Relaxed structures from a DFT study of the Al vacancy at the threading mixed (a+c) dislocation in AlN (P63mc)

They can include metastable forms and reference structures, such as a clean host or a free molecule. Learned potentials proposed many of the starting structures, and made any amorphous part.

The defect in the dipole's cell (Al335N336, charge -3), relaxed in r2SCAN:
671
Lattice="18.421 -18.8895 1.8583 18.7425 18.8895 -2.6399 0 0 9.9566" pbc="T T T"
N 13.551 11.779 -1.686
N 21.323 8.981 -1.512
N 16.71 11.735 -1.468
N 22.893 11.656 -1.539
Al 27.552 7.189 -1.401
N 19.831 11.696 -1.421
N 15.292 14.495 -1.376
Al 25.957 9.841 -1.26
N 18.455 14.418 -1.254
N 21.546 14.377 -1.281
Al 24.476 7.198 -1.058
Al 13.503 9.944 -1.133
Al 26.166 4.571 -1.028
Al 15.122 7.203 -0.982
Al 22.889 9.868 -0.988
Al 24.462 12.517 -1.015
N 20.379 17.098 -0.985
N 17.303 17.155 -0.986
Al 18.278 7.212 -0.868
Al 21.395 7.197 -0.891
Al 16.661 9.92 -0.931
Al 19.795 9.894 -0.881
Al 15.136 12.662 -0.934
Al 16.857 4.515 -0.778
Al 23.095 4.513 -0.816
Al 18.294 12.603 -0.795
Al 21.403 12.569 -0.819
Al 34.443 1.008 -0.681
Al 27.975 2.02 -0.722
Al 19.993 4.516 -0.746
N 31.703 4.746 -0.672
Al 31.36 1.258 -0.609
Al 18.709 1.82 -0.555
Al 21.809 1.82 -0.573
Al 24.905 1.856 -0.64
Al 16.923 15.342 -0.621
Al 20.048 15.286 -0.584
Al 26.698 -0.787 -0.378
Al 23.621 -0.872 -0.349
Al 33.168 3.768 -0.253
Al 18.879 18.013 -0.295
Al 25.514 -3.554 -0.073
Al 9.437 0.452 -0.057
N 30.451 -4.282 0.021
N 7.081 4.409 -0.01
Al 6.538 0.778 0.057
Al 3.47 0.87 0.053
Al 27.218 -6.207 0.219
Al 13.185 -3.677 0.241
Al 28.825 -3.253 0.245
N 8.831 7.089 0.32
Al 5.405 3.537 0.385
N 10.371 4.264 0.497
N 27.438 7.261 0.472
N 10.408 9.899 0.484
Al 30.366 -6.117 0.574
N 8.711 -4.667 0.634
Al 8.607 3.43 0.608
N 29.057 4.605 0.552
N 25.9 9.891 0.623
Al 11.77 -6.372 0.704
Al 7.183 6.204 0.709
N 11.968 7.105 0.674
N 7.173 -7.278 0.798
N 26.041 4.565 0.845
N 24.429 7.212 0.831
N 13.527 9.927 0.784
N 32.673 -1.597 0.891
Al 29.021 6.353 0.882
N 15.136 7.184 0.931
N 22.858 9.889 0.904
N 24.411 12.565 0.872
Al 10.266 -9.027 0.974
Al 10.268 -3.889 0.998
N 13.689 4.407 0.984
N 18.283 7.203 1.036
N 21.381 7.197 1.004
Al 27.479 8.998 1.04
N 16.672 9.914 0.976
N 19.787 9.9 1.019
N 15.159 12.652 0.975
Al 32.186 -3.397 1.07
N 29.69 -1.276 1.102
N 16.871 4.492 1.13
N 23.068 4.499 1.079
Al 10.36 6.121 1.06
N 18.288 12.613 1.108
N 21.373 12.595 1.078
Al 8.744 -6.421 1.205
N 5.813 -4.575 1.17
N 34.478 1.037 1.221
N 28.034 1.932 1.155
N 19.995 4.502 1.154
Al 11.94 8.969 1.217
N 31.352 1.273 1.29
N 12.509 1.612 1.348
N 15.621 1.763 1.335
N 18.724 1.799 1.348
N 21.821 1.797 1.328
N 24.924 1.814 1.263
Al 27.636 3.739 1.344
Al 26.014 6.337 1.329
N 20.01 15.315 1.318
N 16.903 15.35 1.287
Al 13.563 6.257 1.437
Al 24.422 8.981 1.386
Al 13.518 11.778 1.375
N 7.791 -1.968 1.506
N 23.635 -0.905 1.55
N 26.735 -0.864 1.534
Al 15.082 9.019 1.475
Al 22.911 11.651 1.549
N 4.717 -1.836 1.605
N 11.332 -1.317 1.649
N 17.456 -0.916 1.588
N 20.545 -0.91 1.559
Al 34.236 -0.793 1.577
Al 12.171 3.439 1.561
N 33.245 3.805 1.639
Al 16.729 6.313 1.616
Al 22.955 6.297 1.565
Al 18.23 9.01 1.596
Al 21.344 8.986 1.568
Al 16.691 11.723 1.601
N 18.848 18.048 1.603
N 22.298 -14.392 1.703
N 19.163 -14.344 1.699
Al 7.373 -3.75 1.731
N 14.367 -0.989 1.65
Al 31.212 -0.586 1.733
Al 15.339 3.583 1.738
Al 24.661 3.625 1.682
Al 19.86 6.308 1.655
Al 19.827 11.686 1.657
Al 15.244 14.452 1.678
N 16.074 -14.277 1.825
N 19.256 -3.614 1.772
N 22.359 -3.621 1.761
N 25.498 -3.606 1.839
N 9.412 0.483 1.805
Al 18.476 3.612 1.798
Al 21.583 3.607 1.779
Al 18.425 14.394 1.817
Al 21.53 14.356 1.801
Al 18.802 -17.971 1.917
N 20.909 -11.691 1.861
N 24.065 -11.744 1.937
N 17.799 -11.648 1.93
N 19.418 -8.994 1.95
N 22.541 -9.024 1.944
N 20.941 -6.319 1.889
N 24.069 -6.327 1.943
N 16.185 -3.627 1.874
N 6.549 0.816 1.948
Al 26.583 0.989 1.915
N 17.844 -6.306 1.962
Al 4.379 -3.646 1.981
Al 14.14 0.838 2.028
N 3.497 0.897 1.952
Al 17.22 0.9 2.012
Al 20.318 0.906 2.001
Al 23.43 0.917 1.969
Al 32.977 1.996 1.953
N 16.327 -8.976 2.106
N 25.688 -9.044 2.077
N 27.213 -6.304 2.129
N 13.16 -3.746 2.107
N 28.692 -3.614 2.138
Al 29.754 2.028 2.088
Al 17.261 17.122 2.085
Al 20.344 17.072 2.09
Al 17.577 -15.255 2.249
Al 20.686 -15.296 2.193
N 14.711 -11.607 2.18
N 14.78 -6.328 2.178
Al 19.042 -1.801 2.23
Al 22.137 -1.798 2.213
Al 25.245 -1.764 2.223
Al 11.172 0.526 2.194
Al 15.965 -1.82 2.298
Al 28.339 -1.723 2.261
Al 9.496 -1.507 2.347
Al 6.334 -1.021 2.282
Al 3.223 -0.925 2.328
N 5.431 3.571 2.293
Al 19.331 -12.587 2.42
Al 22.448 -12.621 2.419
N 13.253 -8.948 2.415
Al 20.832 -4.506 2.396
Al 23.958 -4.495 2.431
Al 12.912 -1.958 2.406
Al 20.968 -9.908 2.506
Al 19.405 -7.204 2.525
Al 22.511 -7.213 2.51
N 30.413 -6.174 2.492
Al 17.752 -4.506 2.462
N 8.616 3.431 2.497
Al 16.25 -12.548 2.57
N 11.68 -11.552 2.617
Al 17.876 -9.89 2.592
Al 24.096 -9.937 2.567
Al 25.649 -7.209 2.627
N 11.713 -6.32 2.582
Al 27.122 -4.462 2.6
Al 1.998 1.801 2.64
N 7.213 6.221 2.619
Al 16.34 -7.207 2.681
Al 14.726 -4.546 2.656
Al 8.181 1.588 2.656
Al 5.091 1.741 2.652
Al 31.805 4.589 2.664
Al 27.244 -9.951 2.771
Al 14.807 -9.872 2.832
N 10.143 -3.641 2.765
N 28.919 6.436 2.755
Al 13.182 -12.575 2.905
N 10.197 -8.968 2.852
Al 28.803 -7.127 2.89
N 27.414 9.007 2.929
Al 13.294 -7.202 2.996
N 32.16 -3.466 2.955
N 10.417 6.12 2.984
N 8.685 -6.346 3.082
Al 11.706 -4.54 3.102
Al 30.403 -4.31 3.07
N 30.343 3.558 3.054
Al 7.081 4.372 3.051
N 11.974 8.951 3.134
Al 11.779 -9.851 3.24
N 27.449 3.622 3.226
N 25.938 6.311 3.229
N 13.59 6.239 3.348
N 24.374 8.971 3.277
N 13.548 11.774 3.294
Al 10.261 -7.239 3.449
Al 28.925 4.695 3.38
Al 8.8 7.085 3.38
N 15.1 9.011 3.387
N 22.891 11.659 3.44
N 34.218 -0.767 3.47
N 12.15 3.451 3.453
N 16.721 6.297 3.522
N 22.897 6.281 3.462
N 18.227 9.006 3.5
N 21.318 8.982 3.466
Al 10.38 9.911 3.546
N 16.71 11.732 3.51
N 7.277 -3.659 3.598
N 31.258 -0.591 3.596
N 15.313 3.563 3.645
N 24.552 3.591 3.577
Al 10.426 4.299 3.587
N 19.827 6.293 3.556
Al 27.485 7.262 3.604
N 19.83 11.695 3.557
N 15.297 14.483 3.597
N 18.433 3.588 3.703
N 21.515 3.578 3.679
Al 11.951 7.125 3.734
Al 25.939 9.863 3.72
N 18.457 14.414 3.723
N 21.546 14.377 3.698
N 18.835 -17.946 3.82
Al 8.83 -4.619 3.751
N 26.428 0.93 3.812
N 29.471 1.197 3.772
N 33.013 2.046 3.838
Al 13.502 9.941 3.846
Al 7.22 -7.258 3.893
N 4.318 -3.6 3.873
Al 32.617 -1.668 3.947
N 14.111 0.805 3.924
N 17.178 0.868 3.912
N 20.259 0.873 3.902
N 23.342 0.874 3.869
Al 24.451 7.204 3.919
Al 13.667 4.454 4.045
Al 26.085 4.566 3.995
Al 15.121 7.202 3.996
Al 16.66 9.918 4.047
Al 22.882 9.872 3.991
Al 24.457 12.525 3.965
Al 15.137 12.654 4.044
N 17.301 17.143 3.988
N 20.378 17.097 3.993
N 20.715 -15.268 4.096
N 17.612 -15.225 4.143
N 18.994 -1.833 4.129
N 22.08 -1.836 4.113
N 25.167 -1.817 4.122
N 28.228 -1.746 4.125
N 11.156 0.56 4.07
Al 18.274 7.212 4.111
Al 21.385 7.2 4.087
Al 19.793 9.894 4.097
N 15.921 -1.855 4.194
N 6.28 -0.965 4.186
N 3.179 -0.881 4.229
Al 16.853 4.515 4.201
Al 19.98 4.517 4.233
Al 23.055 4.518 4.169
Al 18.294 12.601 4.183
Al 21.401 12.571 4.16
N 19.345 -12.561 4.317
N 22.467 -12.597 4.322
Al 5.826 -4.597 4.266
N 20.798 -4.529 4.297
N 23.929 -4.526 4.34
N 12.89 -2.011 4.286
N 9.434 -1.384 4.251
Al 34.457 0.986 4.292
Al 31.383 1.194 4.264
Al 24.875 1.845 4.337
Al 27.894 2.012 4.251
N 20.969 -9.897 4.407
N 19.383 -7.208 4.422
N 22.501 -7.223 4.415
N 17.71 -4.529 4.357
Al 12.509 1.678 4.418
Al 15.607 1.795 4.409
Al 18.705 1.819 4.423
Al 21.799 1.817 4.404
Al 16.929 15.333 4.359
Al 20.048 15.286 4.395
Al 17.329 -17.038 4.533
N 16.259 -12.511 4.456
N 17.867 -9.872 4.484
N 24.108 -9.932 4.476
N 25.655 -7.224 4.543
N 14.666 -4.573 4.541
N 27.101 -4.481 4.514
Al 29.563 -0.54 4.475
N 8.136 1.651 4.549
N 1.973 1.841 4.54
N 16.303 -7.208 4.57
Al 7.737 -2.041 4.605
Al 20.529 -0.89 4.635
Al 23.613 -0.881 4.627
Al 26.667 -0.806 4.609
N 5.06 1.786 4.553
N 31.977 4.813 4.559
N 27.27 -9.966 4.689
N 14.782 -9.85 4.714
Al 4.682 -1.868 4.681
Al 11.298 -1.205 4.745
Al 14.354 -0.948 4.726
Al 17.443 -0.892 4.666
Al 18.877 18.012 4.683
Al 19.19 -14.376 4.773
Al 22.312 -14.42 4.775
N 13.174 -12.507 4.798
N 28.829 -7.152 4.811
Al 22.345 -3.6 4.836
Al 33.39 3.719 4.774
Al 16.105 -14.322 4.876
Al 20.917 -11.705 4.936
N 13.241 -7.214 4.88
Al 19.248 -3.596 4.85
Al 25.475 -3.567 4.911
Al 9.437 0.451 4.921
Al 24.058 -11.753 5.005
Al 17.824 -11.672 5.015
Al 19.427 -8.996 5.029
Al 22.536 -9.021 5.017
Al 17.851 -6.297 5.044
Al 20.937 -6.307 4.966
Al 24.056 -6.307 5.014
N 11.622 -4.616 4.971
N 30.403 -4.315 4.97
Al 16.186 -3.604 4.959
Al 6.539 0.777 5.036
Al 3.474 0.867 5.031
N 7.086 4.41 4.968
N 11.734 -9.842 5.119
Al 25.671 -9.031 5.147
Al 28.661 -3.48 5.108
Al 14.755 -11.647 5.24
Al 16.351 -8.986 5.188
Al 27.191 -6.25 5.211
Al 13.186 -3.675 5.218
Al 30.48 3.911 5.184
N 28.882 4.776 5.218
N 10.202 -7.257 5.327
Al 14.803 -6.315 5.271
N 8.833 7.093 5.299
Al 5.411 3.537 5.364
Al 13.305 -8.977 5.514
N 10.373 4.266 5.476
N 27.439 7.297 5.481
N 10.409 9.907 5.462
Al 30.362 -6.128 5.55
N 8.71 -4.659 5.613
Al 8.61 3.431 5.588
N 25.895 9.901 5.605
Al 11.756 -11.607 5.714
Al 11.768 -6.366 5.681
Al 7.186 6.206 5.688
N 11.969 7.108 5.652
N 7.166 -7.264 5.775
N 24.428 7.214 5.805
N 13.525 9.934 5.763
Al 10.252 -9.011 5.946
N 32.65 -1.622 5.852
N 26.107 4.557 5.877
Al 29.031 6.43 5.884
N 15.135 7.186 5.91
N 22.857 9.89 5.883
N 24.408 12.569 5.853
Al 10.268 -3.881 5.976
N 13.689 4.408 5.962
Al 10.361 6.123 6.039
N 18.282 7.204 6.015
N 21.381 7.198 5.984
Al 27.477 9.03 6.037
N 16.671 9.916 5.955
N 19.786 9.901 5.997
N 15.159 12.658 5.954
N 5.812 -4.57 6.148
Al 32.211 -3.419 6.056
N 31.491 1.259 6.143
N 27.986 2.009 6.119
N 16.871 4.493 6.109
N 19.996 4.503 6.134
N 23.072 4.507 6.06
N 18.287 12.615 6.087
N 21.372 12.596 6.056
Al 8.74 -6.412 6.183
N 34.505 1.016 6.195
N 24.902 1.822 6.232
Al 11.94 8.973 6.196
N 29.569 -0.637 6.299
N 12.509 1.613 6.327
N 15.62 1.764 6.313
N 18.721 1.8 6.326
N 21.815 1.8 6.305
Al 26.014 6.347 6.313
N 20.009 15.317 6.297
N 16.903 15.354 6.266
N 17.316 -16.999 6.43
Al 13.563 6.258 6.416
Al 24.421 8.982 6.366
Al 13.518 11.786 6.355
N 7.79 -1.965 6.485
N 20.541 -0.908 6.536
N 23.62 -0.9 6.526
N 26.662 -0.815 6.484
Al 34.239 -0.806 6.547
Al 12.171 3.44 6.54
Al 27.782 3.824 6.465
Al 22.957 6.302 6.55
Al 15.081 9.022 6.454
Al 21.343 8.987 6.548
Al 22.91 11.652 6.528
N 4.716 -1.834 6.583
N 11.332 -1.317 6.627
N 14.367 -0.988 6.629
N 17.455 -0.915 6.567
Al 24.675 3.631 6.649
N 33.398 3.739 6.64
Al 16.729 6.314 6.595
Al 19.86 6.309 6.635
Al 18.23 9.011 6.575
Al 16.69 11.726 6.58
Al 19.826 11.687 6.636
N 18.851 18.052 6.581
N 22.309 -14.391 6.68
N 19.194 -14.34 6.67
Al 7.372 -3.746 6.71
N 22.36 -3.619 6.741
Al 31.294 -0.53 6.712
Al 15.339 3.584 6.717
Al 15.245 14.459 6.666
N 16.149 -14.269 6.763
N 20.919 -11.688 6.838
N 19.258 -3.611 6.75
N 25.498 -3.585 6.82
N 9.413 0.484 6.783
Al 18.477 3.613 6.778
Al 21.588 3.61 6.76
Al 18.425 14.396 6.797
Al 21.529 14.357 6.78
Al 18.812 -17.978 6.898
N 24.071 -11.74 6.916
N 17.821 -11.643 6.908
N 19.426 -8.99 6.927
N 22.546 -9.021 6.922
N 17.85 -6.3 6.939
N 20.945 -6.317 6.867
N 24.073 -6.32 6.921
N 16.186 -3.625 6.852
N 6.55 0.818 6.926
N 3.5 0.897 6.931
Al 23.422 0.923 6.948
Al 26.559 1.027 6.878
Al 29.747 1.696 6.91
Al 4.377 -3.643 6.96
N 28.691 -3.515 7.001
Al 14.139 0.839 7.007
Al 17.219 0.901 6.991
Al 20.315 0.908 6.98
Al 33.006 1.975 6.951
N 14.775 -11.552 7.121
N 16.345 -8.959 7.078
N 25.694 -9.033 7.059
N 27.223 -6.268 7.12
N 13.16 -3.744 7.085
Al 28.292 -1.633 7.131
N 30.374 3.587 7.073
Al 17.267 17.13 7.066
Al 20.345 17.076 7.068
Al 17.629 -15.255 7.215
Al 20.704 -15.297 7.171
N 14.784 -6.324 7.156
Al 19.04 -1.799 7.208
Al 22.131 -1.797 7.192
Al 25.229 -1.745 7.21
Al 11.172 0.526 7.172
Al 15.964 -1.819 7.276
Al 9.495 -1.502 7.326
Al 6.332 -1.019 7.261
Al 3.222 -0.924 7.306
N 5.436 3.572 7.272
Al 19.347 -12.585 7.399
Al 22.456 -12.619 7.397
N 13.267 -8.941 7.398
Al 17.755 -4.502 7.441
Al 20.834 -4.505 7.375
Al 23.966 -4.488 7.413
Al 12.911 -1.957 7.385
Al 16.279 -12.542 7.537
Al 20.974 -9.905 7.485
Al 24.101 -9.931 7.547
Al 19.409 -7.201 7.503
Al 22.516 -7.208 7.489
N 30.409 -6.148 7.475
N 8.619 3.433 7.477
Al 31.885 4.586 7.47
N 11.706 -11.54 7.583
Al 17.887 -9.884 7.567
Al 25.658 -7.191 7.612
N 11.715 -6.318 7.559
Al 14.728 -4.543 7.635
Al 27.158 -4.397 7.599
Al 8.182 1.589 7.635
Al 5.092 1.742 7.631
Al 2.002 1.802 7.618
N 7.215 6.223 7.598
Al 16.348 -7.197 7.659
N 10.144 -3.64 7.746
Al 27.246 -9.946 7.751
Al 14.837 -9.839 7.812
N 10.199 -8.962 7.825
N 29.011 6.282 7.764
Al 13.296 -12.409 7.902
Al 28.805 -7.116 7.872
N 32.164 -3.457 7.933
N 27.44 8.972 7.914
Al 13.297 -7.194 7.975
Al 7.083 4.373 8.031
N 10.418 6.122 7.962
N 8.685 -6.344 8.061
Al 11.707 -4.539 8.08
Al 30.414 -4.286 8.064
N 11.975 8.954 8.113
Al 11.784 -9.835 8.217
N 25.959 6.312 8.191
N 27.678 3.693 8.34
N 13.591 6.24 8.327
N 24.381 8.965 8.254
Al 10.263 -7.234 8.427
N 34.233 -0.756 8.442
N 12.151 3.451 8.432
N 22.914 6.281 8.444
Al 8.802 7.088 8.359
N 15.101 9.012 8.365
N 24.609 3.594 8.535
N 16.724 6.298 8.501
N 19.834 6.293 8.535
N 18.229 9.007 8.478
Al 10.383 9.918 8.524
N 7.277 -3.657 8.578
N 31.329 -0.523 8.575
N 15.316 3.563 8.623
Al 10.426 4.3 8.564
Al 8.83 -4.617 8.729
N 18.441 3.589 8.682
N 21.538 3.582 8.658
Al 29.421 4.494 8.673
Al 11.952 7.127 8.712
N 18.844 -17.949 8.8
N 26.471 0.969 8.789
N 29.576 1.312 8.755
Al 7.218 -7.25 8.875
N 4.317 -3.598 8.852
N 14.112 0.805 8.903
N 17.181 0.869 8.891
N 20.266 0.876 8.881
N 23.361 0.887 8.852
N 32.969 2.042 8.85
N 28.2 -1.671 8.971
Al 32.644 -1.632 8.955
N 11.156 0.56 9.048
Al 13.668 4.454 9.023
N 20.729 -15.268 9.076
N 17.649 -15.223 9.117
N 18.996 -1.831 9.108
N 22.086 -1.829 9.093
N 25.179 -1.791 9.113
Al 5.825 -4.594 9.246
N 15.922 -1.855 9.173
N 9.433 -1.382 9.229
N 6.28 -0.964 9.164
N 3.179 -0.879 9.207
N 19.356 -12.56 9.298
N 22.473 -12.595 9.301
N 17.712 -4.527 9.335
N 20.805 -4.525 9.276
N 23.948 -4.514 9.319
N 12.89 -2.012 9.265
Al 29.607 -0.563 9.343
N 16.278 -12.513 9.432
N 20.974 -9.893 9.386
N 19.387 -7.205 9.401
N 22.508 -7.216 9.393
Al 12.51 1.678 9.397
Al 15.608 1.795 9.387
Al 17.336 -17.036 9.506
N 17.873 -9.869 9.461
N 24.114 -9.926 9.455
N 16.307 -7.206 9.549
N 25.67 -7.204 9.523
N 14.666 -4.574 9.52
N 27.178 -4.411 9.508
N 8.135 1.651 9.527
N 1.967 1.843 9.518
N 5.058 1.787 9.531
Al 7.737 -2.039 9.584
Al 17.445 -0.892 9.644
Al 20.533 -0.888 9.614
N 13.234 -12.457 9.74
N 27.274 -9.96 9.667
N 14.799 -9.85 9.701
Al 4.682 -1.866 9.66
Al 11.297 -1.206 9.724
Al 14.354 -0.949 9.705
Al 19.206 -14.375 9.757
Al 22.318 -14.418 9.755
N 28.842 -7.142 9.789
Al 19.251 -3.595 9.828
Al 22.356 -3.596 9.812
Al 16.162 -14.318 9.896
Al 20.924 -11.702 9.916
N 13.242 -7.219 9.858
Al 20.941 -6.304 9.944
N 11.624 -4.621 9.949
Al 16.187 -3.604 9.937
Al 17.835 -11.668 9.992
Al 24.062 -11.749 9.983
Al 19.431 -8.994 10.008
Al 22.54 -9.016 9.995
Al 17.854 -6.295 10.024
Al 24.065 -6.298 9.993
N 11.738 -9.866 10.094
Al 25.677 -9.019 10.123
Al 16.359 -8.982 10.173
Al 14.785 -11.645 10.252
N 10.206 -7.269 10.305
Al 14.804 -6.318 10.251
Al 13.306 -8.986 10.49
Al 11.798 -11.643 10.704
N 17.303 -16.994 11.405
